Relaxed structures from a DFT study of the reaction SiH3(NiPr2) → SiH3* + NiPr2* (dissociative adsorption) on bare β-Si3N4(0001)

They can include metastable forms, forms that only their symmetry keeps from distorting, and reference structures, such as a clean host or a free molecule. Many lattices were held, and may come from another functional. Learned potentials proposed many of the starting structures, and made any amorphous part.

A slab (6 C, 35 H, 61 N and 46 Si atoms), relaxed in r2SCAN+rVV10 with the first 60 atoms held:
148
Lattice="13.1581 0 0 -6.5791 11.3953 0 0 0 25" pbc="T T F"
H 10.907 0.976 6
H 6.859 1.361 6
H 1.971 1.461 6
H 4.328 4.775 6
H 0.28 5.159 6
H 8.55 5.26 6
H -2.251 8.573 6
H 6.859 8.958 6
H 1.971 9.058 6
H 4.546 1.866 6.36
H -0.657 2.727 6.36
H 9.269 3.005 6.359
H -2.033 5.664 6.36
H 5.922 6.525 6.36
H 2.689 6.803 6.359
H 4.546 9.463 6.36
H -0.657 10.323 6.36
H -3.89 10.602 6.359
N 8.772 0 7.197
Si 10.487 0.212 7.197
Si 7.731 1.379 7.197
Si 1.52 2.207 7.197
N -0.203 2.392 7.197
N 4.609 2.426 7.197
N 8.752 2.779 7.197
N 2.193 3.798 7.197
Si 3.908 4.011 7.197
Si 1.152 5.177 7.197
Si 8.099 6.006 7.197
N -1.97 6.225 7.197
N 6.376 6.191 7.197
N 2.173 6.577 7.197
N -4.386 7.597 7.197
Si -2.672 7.809 7.197
Si 7.731 8.975 7.197
Si 1.52 9.804 7.197
N -0.203 9.989 7.197
N 4.609 10.023 7.197
N -4.406 10.375 7.197
N 4.386 0 8.649
N 10.985 1.02 8.649
N 1.97 1.372 8.649
N 6.783 1.406 8.649
Si 5.059 1.591 8.649
Si -1.152 2.42 8.649
Si 9.251 3.586 8.649
N -2.193 3.799 8.649
N 4.406 4.818 8.649
N 0.203 5.205 8.649
N 8.549 5.171 8.649
Si -1.52 5.389 8.649
Si 5.427 6.218 8.649
Si 2.672 7.384 8.649
N 4.386 7.597 8.649
N -2.173 8.617 8.649
N 1.97 8.969 8.649
N 6.782 9.003 8.649
Si 5.059 9.188 8.649
Si -1.152 10.017 8.649
Si -3.908 11.183 8.649
N 8.766 0 10.131
Si 10.494 0.192 10.066
Si 7.743 1.409 10.071
Si 1.493 2.2 10.078
N -0.229 2.363 10.112
N 4.656 2.415 10.118
N 8.74 2.815 10.1
N 2.205 3.798 10.134
Si 3.934 3.982 10.075
Si 1.169 5.197 10.07
Si 8.075 5.981 10.137
N -1.93 6.214 10.106
N 6.345 6.158 10.121
N 2.165 6.611 10.111
N 8.773 7.573 10.122
Si -2.666 7.781 10.066
Si 7.749 8.986 10.082
Si 1.477 9.804 10.071
N -0.239 9.96 10.115
N 4.628 10.016 10.092
N -4.422 10.408 10.104
N 10.923 1.014 11.534
N 6.798 1.316 11.537
N 2.019 1.429 11.549
N 0.238 5.131 11.542
N -2.266 8.63 11.525
N 6.792 8.912 11.511
N 1.993 9.016 11.54
Si 5.066 1.558 11.637
Si -1.18 2.412 11.63
Si 9.253 3.597 11.622
N -2.192 3.808 11.573
N 4.363 4.829 11.563
N 8.48 5.168 11.638
Si -1.5 5.389 11.628
Si 5.394 6.246 11.581
Si 2.652 7.406 11.627
N 4.368 7.613 11.597
Si 5.085 9.201 11.587
Si -1.197 9.996 11.633
N -2.216 11.386 11.601
Si -3.939 11.166 11.652
Si 7.957 1.389 12.767
Si 1.317 2.336 12.792
Si 3.856 3.754 12.782
Si 1.373 5.253 12.788
Si -2.764 7.576 12.757
Si 1.304 9.914 12.797
Si 3.852 11.367 12.777
Si 7.834 9.021 12.886
N -0.262 2.396 13.043
N 4.651 2.391 13.046
N 8.89 2.663 12.964
N -1.934 6.223 13.01
N 6.342 6.318 13.04
N 2.205 6.601 13.041
N -0.273 9.971 13.045
N 4.617 9.981 13.007
N -4.475 10.392 13.023
Si 8.056 5.928 13.164
N 8.761 7.57 13.226
N 2.186 3.785 13.256
N 2.181 11.333 13.268
H 6.619 8.804 14.007
H 6.857 3.707 14.068
Si 5.899 7.387 14.314
H 4.467 7.649 14.47
H 10.68 4.033 14.672
N 8.225 5.139 14.674
C 7.236 4.081 15.025
H 5.333 5.188 15.219
H -3.384 6.383 15.169
H 8.747 2.535 15.328
C 9.336 5.478 15.594
H 6.633 7.194 15.567
H 7.08 2.054 15.708
C 10.477 4.457 15.656
C 7.812 2.87 15.765
C 5.999 4.546 15.81
H -1.774 4.966 15.995
H 5.406 3.665 16.074
H 10.273 3.647 16.36
H 6.25 5.075 16.73
H 7.967 3.077 16.827
C 8.869 5.856 16.999
H 8.137 6.667 16.982
H 8.434 5.008 17.533
H -3.427 6.195 17.58

A slab (6 C, 35 H, 61 N and 46 Si atoms), relaxed in r2SCAN+rVV10 with the first 60 atoms held:
148
Lattice="13.1581 0 0 -6.5791 11.3953 0 0 0 25" pbc="T T F"
H 10.907 0.976 6
H 6.859 1.361 6
H 1.971 1.461 6
H 4.328 4.775 6
H 0.28 5.159 6
H 8.55 5.26 6
H -2.251 8.573 6
H 6.859 8.958 6
H 1.971 9.058 6
H 4.546 1.866 6.36
H -0.657 2.727 6.36
H 9.269 3.005 6.359
H -2.033 5.664 6.36
H 5.922 6.525 6.36
H 2.689 6.803 6.359
H 4.546 9.463 6.36
H -0.657 10.323 6.36
H -3.89 10.602 6.359
N 8.772 0 7.197
Si 10.487 0.212 7.197
Si 7.731 1.379 7.197
Si 1.52 2.207 7.197
N -0.203 2.392 7.197
N 4.609 2.426 7.197
N 8.752 2.779 7.197
N 2.193 3.798 7.197
Si 3.908 4.011 7.197
Si 1.152 5.177 7.197
Si 8.099 6.006 7.197
N -1.97 6.225 7.197
N 6.376 6.191 7.197
N 2.173 6.577 7.197
N -4.386 7.597 7.197
Si -2.672 7.809 7.197
Si 7.731 8.975 7.197
Si 1.52 9.804 7.197
N -0.203 9.989 7.197
N 4.609 10.023 7.197
N -4.406 10.375 7.197
N 4.386 0 8.649
N 10.985 1.02 8.649
N 1.97 1.372 8.649
N 6.783 1.406 8.649
Si 5.059 1.591 8.649
Si -1.152 2.42 8.649
Si 9.251 3.586 8.649
N -2.193 3.799 8.649
N 4.406 4.818 8.649
N 0.203 5.205 8.649
N 8.549 5.171 8.649
Si -1.52 5.389 8.649
Si 5.427 6.218 8.649
Si 2.672 7.384 8.649
N 4.386 7.597 8.649
N -2.173 8.617 8.649
N 1.97 8.969 8.649
N 6.782 9.003 8.649
Si 5.059 9.188 8.649
Si -1.152 10.017 8.649
Si -3.908 11.183 8.649
Si 10.504 0.181 10.069
Si 7.747 1.401 10.069
Si 1.49 2.208 10.072
N -0.232 2.355 10.115
N 4.654 2.417 10.115
N 8.745 2.809 10.105
N 2.191 3.799 10.118
Si 3.924 3.987 10.072
Si 1.167 5.206 10.072
Si 8.066 6.001 10.093
N -1.919 6.215 10.116
N 6.345 6.158 10.111
N 2.156 6.622 10.114
N -4.381 7.595 10.115
Si -2.657 7.78 10.072
Si 7.749 8.996 10.07
Si 1.486 9.801 10.072
N -0.235 9.954 10.117
N 4.653 10.011 10.114
N -4.421 10.419 10.112
N 2.193 11.392 10.12
N 10.908 1.022 11.544
N 6.815 1.326 11.545
N 2.021 1.443 11.548
N 4.316 4.836 11.54
N 8.596 5.225 11.543
N -2.246 8.615 11.549
N 6.815 8.92 11.536
N 2.021 9.033 11.544
Si 5.079 1.576 11.636
Si -1.171 2.4 11.634
Si 9.251 3.617 11.608
N -2.188 3.792 11.591
N 0.237 5.13 11.55
Si -1.5 5.374 11.635
Si 5.429 6.207 11.647
Si 2.68 7.409 11.635
N 4.389 7.593 11.587
Si 5.09 9.165 11.633
Si -1.178 10 11.64
Si -3.916 11.204 11.638
N -2.197 11.393 11.594
Si 7.959 1.451 12.785
Si 1.331 2.364 12.79
Si 3.88 3.778 12.784
Si 1.389 5.268 12.786
Si -2.738 7.563 12.787
Si -5.193 9.037 12.775
Si 1.332 9.947 12.789
Si 3.877 11.352 12.781
Si 7.954 6.021 12.938
N -0.251 2.384 13.049
N 4.649 2.397 13.044
N 8.785 2.803 13.015
N 6.341 6.13 13.036
N -1.96 6.179 13.049
N 2.185 6.631 13.046
N -0.247 9.986 13.047
N 4.645 9.975 13.044
N -4.413 10.414 13.033
N 8.763 7.59 13.25
N 2.199 3.8 13.26
N 2.201 11.385 13.258
H 8.605 5.156 14.107
H 10.712 3.846 14.654
H 6.805 2.409 14.912
Si 9.635 4.626 15.258
H 9.265 1.995 15.427
H 7.159 0.766 15.537
C 7.163 1.835 15.777
H 6.361 5.053 15.755
H -3.193 5.955 15.805
C 8.559 2.281 16.215
N 8.676 3.747 16.335
H 7.493 6.311 16.267
H 6.415 1.971 16.564
C 6.893 5.463 16.618
C 7.765 4.411 17.296
H 6.158 5.861 17.322
H 8.953 0.496 17.367
C 8.984 1.581 17.503
H 7.102 3.628 17.678
H 10.002 1.865 17.779
H 9.197 5.796 18.154
H 8.317 1.827 18.334
C 8.534 4.99 18.48
H 9.142 4.222 18.962
H 7.842 5.402 19.221

A slab (6 C, 35 H, 61 N and 46 Si atoms), relaxed in r2SCAN+rVV10 with the first 60 atoms held:
148
Lattice="13.1581 0 0 -6.5791 11.3953 0 0 0 25" pbc="T T F"
H 10.907 0.976 6
H 6.859 1.361 6
H 1.971 1.461 6
H 4.328 4.775 6
H 0.28 5.159 6
H 8.55 5.26 6
H -2.251 8.573 6
H 6.859 8.958 6
H 1.971 9.058 6
H 4.546 1.866 6.36
H -0.657 2.727 6.36
H 9.269 3.005 6.359
H -2.033 5.664 6.36
H 5.922 6.525 6.36
H 2.689 6.803 6.359
H 4.546 9.463 6.36
H -0.657 10.323 6.36
H -3.89 10.602 6.359
N 8.772 0 7.197
Si 10.487 0.212 7.197
Si 7.731 1.379 7.197
Si 1.52 2.207 7.197
N -0.203 2.392 7.197
N 4.609 2.426 7.197
N 8.752 2.779 7.197
N 2.193 3.798 7.197
Si 3.908 4.011 7.197
Si 1.152 5.177 7.197
Si 8.099 6.006 7.197
N -1.97 6.225 7.197
N 6.376 6.191 7.197
N 2.173 6.577 7.197
N -4.386 7.597 7.197
Si -2.672 7.809 7.197
Si 7.731 8.975 7.197
Si 1.52 9.804 7.197
N -0.203 9.989 7.197
N 4.609 10.023 7.197
N -4.406 10.375 7.197
N 4.386 0 8.649
N 10.985 1.02 8.649
N 1.97 1.372 8.649
N 6.783 1.406 8.649
Si 5.059 1.591 8.649
Si -1.152 2.42 8.649
Si 9.251 3.586 8.649
N -2.193 3.799 8.649
N 4.406 4.818 8.649
N 0.203 5.205 8.649
N 8.549 5.171 8.649
Si -1.52 5.389 8.649
Si 5.427 6.218 8.649
Si 2.672 7.384 8.649
N 4.386 7.597 8.649
N -2.173 8.617 8.649
N 1.97 8.969 8.649
N 6.782 9.003 8.649
Si 5.059 9.188 8.649
Si -1.152 10.017 8.649
Si -3.908 11.183 8.649
N 8.772 0.006 10.117
Si 10.507 0.19 10.094
Si 7.749 1.408 10.072
Si 1.489 2.209 10.067
N -0.23 2.367 10.112
N 4.654 2.415 10.115
N 8.737 2.827 10.116
N 2.194 3.8 10.12
Si 3.925 3.981 10.07
Si 1.168 5.207 10.071
Si 8.068 6.007 10.07
N -1.921 6.22 10.114
N 6.346 6.153 10.114
N 2.158 6.621 10.114
N -4.387 7.596 10.117
Si -2.658 7.784 10.071
Si 7.743 9.003 10.08
Si 1.492 9.811 10.069
N -0.233 9.955 10.112
N 4.65 10.015 10.105
N -4.423 10.42 10.115
N 6.818 1.336 11.546
N 2.026 1.445 11.54
N 4.325 4.825 11.544
N 0.242 5.133 11.549
N 8.599 5.243 11.546
N -2.264 8.631 11.543
N 6.808 8.918 11.548
N 2.022 9.038 11.536
N 10.913 1.036 11.553
Si 5.088 1.574 11.637
Si -1.181 2.41 11.625
Si 9.251 3.614 11.639
N -2.191 3.809 11.591
Si -1.494 5.385 11.638
Si 5.403 6.206 11.633
Si 2.671 7.42 11.631
N 4.384 7.592 11.584
Si 5.063 9.182 11.623
Si -1.17 10 11.636
Si -3.908 11.206 11.637
N -2.192 11.393 11.593
Si 7.97 1.458 12.788
Si 1.341 2.385 12.766
Si 3.88 3.769 12.787
Si 1.388 5.28 12.788
Si 7.904 6.166 12.783
Si -2.719 7.572 12.783
Si 7.919 9.072 12.824
Si 1.341 9.978 12.772
Si 10.524 0.068 12.923
N -0.239 2.399 13.035
N 4.638 2.385 13.046
N 8.766 2.826 13.045
N -1.936 6.199 13.044
N 6.324 6.173 13.047
N 2.194 6.637 13.049
N -0.24 9.965 13.035
N 4.652 10.01 13.002
N -4.416 10.432 13.041
N 8.774 0.001 13.25
N 2.202 3.811 13.26
N 8.766 7.602 13.258
H 10.998 0.948 14.183
H 6.323 9.123 14.384
H 0.166 0.056 14.451
H 3.925 8.594 14.771
Si 12.167 0.465 15.236
C 6.567 8.892 15.445
H 6.757 7.82 15.51
C 4.133 8.405 15.826
H 7.455 9.447 15.76
H -0.968 1.796 15.868
H 4.349 7.34 15.943
H 2.388 11.336 16.159
C 5.333 9.237 16.275
N 5.039 10.688 16.318
H 3.241 8.633 16.417
H 9.817 1.452 16.523
C 9.511 0.484 16.935
H 5.583 8.965 17.314
C 4.126 11.072 17.428
H 8.824 0.689 17.76
H 3.742 10.13 17.834
H 11.831 1.363 18.204
C 11.463 0.391 18.543
H 5.739 11.191 18.872
H 10.809 0.559 19.404

A slab (6 C, 35 H, 61 N and 46 Si atoms), relaxed in r2SCAN+rVV10 with the first 60 atoms held:
148
Lattice="13.1581 0 0 -6.5791 11.3953 0 0 0 25" pbc="T T F"
H 10.907 0.976 6
H 6.859 1.361 6
H 1.971 1.461 6
H 4.328 4.775 6
H 0.28 5.159 6
H 8.55 5.26 6
H -2.251 8.573 6
H 6.859 8.958 6
H 1.971 9.058 6
H 4.546 1.866 6.36
H -0.657 2.727 6.36
H 9.269 3.005 6.359
H -2.033 5.664 6.36
H 5.922 6.525 6.36
H 2.689 6.803 6.359
H 4.546 9.463 6.36
H -0.657 10.323 6.36
H -3.89 10.602 6.359
N 8.772 0 7.197
Si 10.487 0.212 7.197
Si 7.731 1.379 7.197
Si 1.52 2.207 7.197
N -0.203 2.392 7.197
N 4.609 2.426 7.197
N 8.752 2.779 7.197
N 2.193 3.798 7.197
Si 3.908 4.011 7.197
Si 1.152 5.177 7.197
Si 8.099 6.006 7.197
N -1.97 6.225 7.197
N 6.376 6.191 7.197
N 2.173 6.577 7.197
N -4.386 7.597 7.197
Si -2.672 7.809 7.197
Si 7.731 8.975 7.197
Si 1.52 9.804 7.197
N -0.203 9.989 7.197
N 4.609 10.023 7.197
N -4.406 10.375 7.197
N 4.386 0 8.649
N 10.985 1.02 8.649
N 1.97 1.372 8.649
N 6.783 1.406 8.649
Si 5.059 1.591 8.649
Si -1.152 2.42 8.649
Si 9.251 3.586 8.649
N -2.193 3.799 8.649
N 4.406 4.818 8.649
N 0.203 5.205 8.649
N 8.549 5.171 8.649
Si -1.52 5.389 8.649
Si 5.427 6.218 8.649
Si 2.672 7.384 8.649
N 4.386 7.597 8.649
N -2.173 8.617 8.649
N 1.97 8.969 8.649
N 6.782 9.003 8.649
Si 5.059 9.188 8.649
Si -1.152 10.017 8.649
Si -3.908 11.183 8.649
Si 10.504 0.181 10.07
Si 7.748 1.402 10.069
Si 1.49 2.208 10.072
N -0.232 2.355 10.115
N 4.654 2.417 10.115
N 8.745 2.81 10.107
N 2.192 3.799 10.118
Si 3.924 3.987 10.072
Si 1.167 5.205 10.072
Si 8.066 6.002 10.09
N -1.919 6.215 10.117
N 6.345 6.159 10.111
N 2.156 6.622 10.114
N -4.381 7.596 10.115
Si -2.656 7.78 10.072
Si 7.749 8.996 10.07
Si 1.486 9.802 10.072
N -0.235 9.955 10.116
N 4.653 10.012 10.114
N -4.421 10.419 10.112
N 2.194 11.392 10.121
N 10.908 1.023 11.544
N 6.815 1.326 11.544
N 2.023 1.444 11.547
N 4.318 4.836 11.54
N 8.597 5.225 11.541
N -2.247 8.616 11.549
N 6.816 8.921 11.536
N 2.021 9.033 11.543
Si 5.08 1.576 11.636
Si -1.171 2.401 11.635
Si 9.252 3.616 11.612
N -2.188 3.793 11.592
N 0.238 5.128 11.55
Si -1.499 5.374 11.638
Si 5.428 6.209 11.646
Si 2.68 7.409 11.634
N 4.389 7.594 11.586
Si 5.09 9.166 11.633
Si -1.178 10 11.639
Si -3.915 11.205 11.638
N -2.197 11.394 11.595
Si 7.957 1.45 12.785
Si 1.332 2.363 12.79
Si 3.882 3.778 12.784
Si 1.389 5.268 12.786
Si -2.733 7.562 12.788
Si -5.191 9.039 12.774
Si 1.332 9.947 12.787
Si 3.878 11.353 12.781
Si 7.952 6.031 12.925
N -0.249 2.383 13.048
N 4.652 2.398 13.045
N 8.782 2.803 13.019
N 6.34 6.138 13.036
N 2.186 6.63 13.045
N -0.246 9.988 13.046
N 4.646 9.976 13.044
N -4.412 10.417 13.034
N -1.953 6.181 13.052
N 8.765 7.592 13.247
N 2.201 3.8 13.26
N 2.202 11.384 13.255
H 8.589 5.147 14.083
H 6.675 1.975 14.941
H 10.553 3.876 14.934
H 9.148 2.087 15.343
Si 9.394 4.647 15.388
H 7.358 0.473 15.628
H 6.973 6.062 15.676
C 7.162 1.53 15.824
H 9.693 5.981 15.936
C 8.462 2.239 16.184
N 8.312 3.716 16.294
H 6.225 3.803 16.349
H 6.419 1.571 16.625
C 6.958 5.757 16.727
C 7.069 4.247 16.895
H 5.996 6.087 17.126
H 9.376 0.566 17.188
H 7.744 6.282 17.275
C 9.137 1.612 17.403
H 10.071 2.132 17.629
H 8.51 1.636 18.295
C 6.934 3.882 18.371
H 6.843 2.808 18.529
H 6.038 4.353 18.784
H 7.803 4.24 18.932

A slab (6 C, 35 H, 61 N and 46 Si atoms), relaxed in r2SCAN+rVV10 with the first 60 atoms held:
148
Lattice="13.1581 0 0 -6.5791 11.3953 0 0 0 25" pbc="T T F"
H 10.907 0.976 6
H 6.859 1.361 6
H 1.971 1.461 6
H 4.328 4.775 6
H 0.28 5.159 6
H 8.55 5.26 6
H -2.251 8.573 6
H 6.859 8.958 6
H 1.971 9.058 6
H 4.546 1.866 6.36
H -0.657 2.727 6.36
H 9.268 3.005 6.359
H -2.033 5.664 6.36
H 5.922 6.525 6.36
H 2.69 6.803 6.359
H 4.546 9.463 6.36
H -0.657 10.323 6.36
H -3.89 10.602 6.359
N 8.772 0 7.197
Si 10.487 0.212 7.197
Si 7.731 1.378 7.197
Si 1.52 2.207 7.197
N -0.203 2.392 7.197
N 4.609 2.426 7.197
N 8.752 2.779 7.197
N 2.193 3.798 7.197
Si 3.908 4.011 7.197
Si 1.152 5.177 7.197
Si 8.099 6.006 7.197
N -1.97 6.225 7.197
N 6.376 6.19 7.197
N 2.173 6.577 7.197
N -4.386 7.597 7.197
Si -2.672 7.809 7.197
Si 7.731 8.975 7.197
Si 1.52 9.804 7.197
N -0.203 9.989 7.197
N 4.609 10.023 7.197
N -4.406 10.375 7.197
N 4.386 0 8.649
N 10.985 1.02 8.649
N 1.97 1.372 8.649
N 6.782 1.406 8.649
Si 5.059 1.591 8.649
Si -1.152 2.42 8.649
Si 9.251 3.586 8.649
N -2.193 3.798 8.649
N 4.406 4.818 8.649
N 0.203 5.205 8.649
N 8.549 5.171 8.649
Si -1.52 5.39 8.649
Si 5.427 6.218 8.649
Si 2.672 7.384 8.649
N 4.386 7.597 8.649
N -2.173 8.617 8.649
N 1.97 8.969 8.649
N 6.782 9.003 8.649
Si 5.059 9.188 8.649
Si -1.152 10.017 8.649
Si -3.908 11.183 8.649
Si 10.504 0.181 10.07
Si 7.747 1.401 10.069
Si 1.49 2.208 10.072
N -0.233 2.355 10.115
N 4.653 2.417 10.115
N 8.744 2.809 10.105
N 2.191 3.8 10.119
Si 3.924 3.987 10.073
Si 1.167 5.206 10.072
Si 8.066 6.001 10.093
N -1.92 6.215 10.117
N 6.345 6.158 10.111
N 2.156 6.622 10.114
N -4.381 7.595 10.116
Si -2.657 7.78 10.072
Si 7.749 8.996 10.07
Si 1.486 9.802 10.073
N -0.236 9.955 10.117
N 4.653 10.012 10.114
N -4.421 10.419 10.112
N 2.193 11.392 10.122
N 10.908 1.022 11.545
N 6.815 1.327 11.545
N 2.021 1.443 11.547
N 4.316 4.836 11.54
N 8.596 5.225 11.543
N -2.248 8.616 11.55
N 6.815 8.92 11.536
N 2.02 9.034 11.544
Si 5.079 1.576 11.636
Si -1.171 2.4 11.634
Si 9.251 3.617 11.608
N -2.187 3.792 11.591
N 0.237 5.13 11.551
Si -1.5 5.374 11.635
Si 5.428 6.207 11.647
Si 2.68 7.409 11.635
N 4.389 7.593 11.588
Si 5.09 9.166 11.633
Si -1.179 10 11.64
Si -3.916 11.204 11.638
N -2.197 11.394 11.595
Si 7.959 1.452 12.785
Si 1.331 2.364 12.79
Si 3.881 3.779 12.785
Si 1.388 5.269 12.787
Si -2.739 7.564 12.787
Si -5.194 9.038 12.776
Si 1.331 9.949 12.789
Si 3.877 11.353 12.782
Si 7.953 6.021 12.938
N -0.251 2.384 13.048
N 4.65 2.398 13.044
N 8.788 2.802 13.015
N 6.34 6.13 13.036
N -1.961 6.179 13.049
N 2.184 6.631 13.046
N -0.248 9.987 13.047
N 4.646 9.976 13.045
N -4.414 10.415 13.034
N 2.199 3.801 13.26
N 8.762 7.591 13.25
N 2.201 11.386 13.259
H 8.602 5.152 14.103
H 10.709 3.853 14.663
H 6.8 2.436 14.912
Si 9.633 4.639 15.261
H 9.251 2.011 15.442
H 7.136 0.796 15.55
H 6.341 5.041 15.744
C 7.146 1.866 15.784
H -3.195 5.972 15.796
C 8.543 2.303 16.227
H 7.464 6.318 16.224
N 8.671 3.77 16.343
H 6.395 2.014 16.565
C 6.872 5.473 16.596
C 7.755 4.443 17.294
H 6.136 5.882 17.293
H 8.913 0.52 17.388
C 8.959 1.605 17.518
H 7.101 3.661 17.692
H 9.98 1.877 17.794
H 9.17 5.863 18.124
H 8.296 1.867 18.347
C 8.52 5.052 18.465
H 9.142 4.302 18.958
H 7.825 5.467 19.201

A slab (6 C, 35 H, 61 N and 46 Si atoms), relaxed in r2SCAN+rVV10 with the first 60 atoms held:
148
Lattice="13.1581 0 0 -6.5791 11.3953 0 0 0 25" pbc="T T F"
H 10.907 0.976 6
H 6.859 1.361 6
H 1.971 1.461 6
H 4.328 4.775 6
H 0.28 5.159 6
H 8.55 5.26 6
H -2.251 8.573 6
H 6.859 8.958 6
H 1.971 9.058 6
H 4.546 1.866 6.36
H -0.657 2.727 6.36
H 9.269 3.005 6.359
H -2.033 5.664 6.36
H 5.922 6.525 6.36
H 2.689 6.803 6.359
H 4.546 9.463 6.36
H -0.657 10.323 6.36
H -3.89 10.602 6.359
N 8.772 0 7.197
Si 10.487 0.212 7.197
Si 7.731 1.379 7.197
Si 1.52 2.207 7.197
N -0.203 2.392 7.197
N 4.609 2.426 7.197
N 8.752 2.779 7.197
N 2.193 3.798 7.197
Si 3.908 4.011 7.197
Si 1.152 5.177 7.197
Si 8.099 6.006 7.197
N -1.97 6.225 7.197
N 6.376 6.191 7.197
N 2.173 6.577 7.197
N -4.386 7.597 7.197
Si -2.672 7.809 7.197
Si 7.731 8.975 7.197
Si 1.52 9.804 7.197
N -0.203 9.989 7.197
N 4.609 10.023 7.197
N -4.406 10.375 7.197
N 4.386 0 8.649
N 10.985 1.02 8.649
N 1.97 1.372 8.649
N 6.783 1.406 8.649
Si 5.059 1.591 8.649
Si -1.152 2.42 8.649
Si 9.251 3.586 8.649
N -2.193 3.799 8.649
N 4.406 4.818 8.649
N 0.203 5.205 8.649
N 8.549 5.171 8.649
Si -1.52 5.389 8.649
Si 5.427 6.218 8.649
Si 2.672 7.384 8.649
N 4.386 7.597 8.649
N -2.173 8.617 8.649
N 1.97 8.969 8.649
N 6.782 9.003 8.649
Si 5.059 9.188 8.649
Si -1.152 10.017 8.649
Si -3.908 11.183 8.649
N 8.78 0.012 10.11
Si 10.506 0.22 10.14
Si 7.747 1.403 10.063
Si 1.496 2.203 10.07
N -0.227 2.356 10.101
N 4.651 2.417 10.111
N 8.745 2.815 10.108
N 2.196 3.799 10.123
Si 3.926 3.982 10.072
Si 1.17 5.201 10.07
Si 8.068 6.005 10.07
N -1.925 6.213 10.113
N 6.344 6.164 10.114
N 2.173 6.611 10.111
N 8.766 7.593 10.114
Si -2.663 7.779 10.067
Si 7.746 9.004 10.083
Si 1.5 9.817 10.062
N -0.226 9.95 10.109
N 4.64 10.029 10.123
N -4.419 10.414 10.109
N 6.799 1.314 11.517
N 2.065 1.435 11.524
N 4.337 4.835 11.542
N 0.247 5.139 11.544
N 8.597 5.227 11.539
N -2.267 8.62 11.532
N 6.802 8.936 11.538
N 2.043 9.029 11.52
N 10.956 1.007 11.647
Si 5.076 1.562 11.625
Si -1.154 2.409 11.618
Si 9.25 3.6 11.628
N -2.189 3.795 11.595
Si -1.491 5.377 11.637
Si 5.417 6.209 11.636
Si 2.662 7.406 11.629
N 4.387 7.609 11.629
Si 5.081 9.178 11.575
Si -1.178 9.985 11.63
Si -3.906 11.181 11.641
N -2.191 11.379 11.591
Si 1.308 9.951 12.732
Si 7.949 1.418 12.75
Si 1.409 2.367 12.767
Si 3.912 3.777 12.794
Si 1.395 5.262 12.786
Si 7.926 6.162 12.781
Si -2.713 7.563 12.776
Si 7.865 9.066 12.891
N 4.657 2.383 13.036
N -0.165 2.454 12.97
N 8.737 2.791 13.006
N -1.926 6.191 13.042
N 6.342 6.183 13.042
N 2.188 6.631 13.046
N -0.263 9.907 13.035
N -4.452 10.434 13.029
N 4.718 10.071 13.06
N 2.172 11.347 13.132
Si 10.513 0.259 13.174
N -4.375 7.59 13.238
N 2.24 3.814 13.263
H 6.791 8.773 14.093
H 11.368 2.752 14.295
Si 5.414 9.435 14.478
N 10.669 0.881 14.786
H 4.776 8.247 15.078
C 11.168 2.211 15.215
H 8.152 1.379 15.35
H 9.263 3.239 15.4
H 5.95 10.409 15.428
H 3.226 10.469 15.361
H 0.016 1.417 15.493
C 9.889 0.092 15.782
H -0.176 3.116 15.944
H 1.135 11.15 15.89
C 8.429 0.57 16.025
C -0.658 2.133 15.968
C 10.17 3.078 15.982
H 10.641 4.053 16.142
H 8.309 0.958 17.039
H -0.78 1.853 17.017
H 9.906 2.68 16.965
H 5.015 10.964 17.079
C 3.985 11.313 17.146
H 10.561 0.851 17.709
H 3.409 10.583 17.722
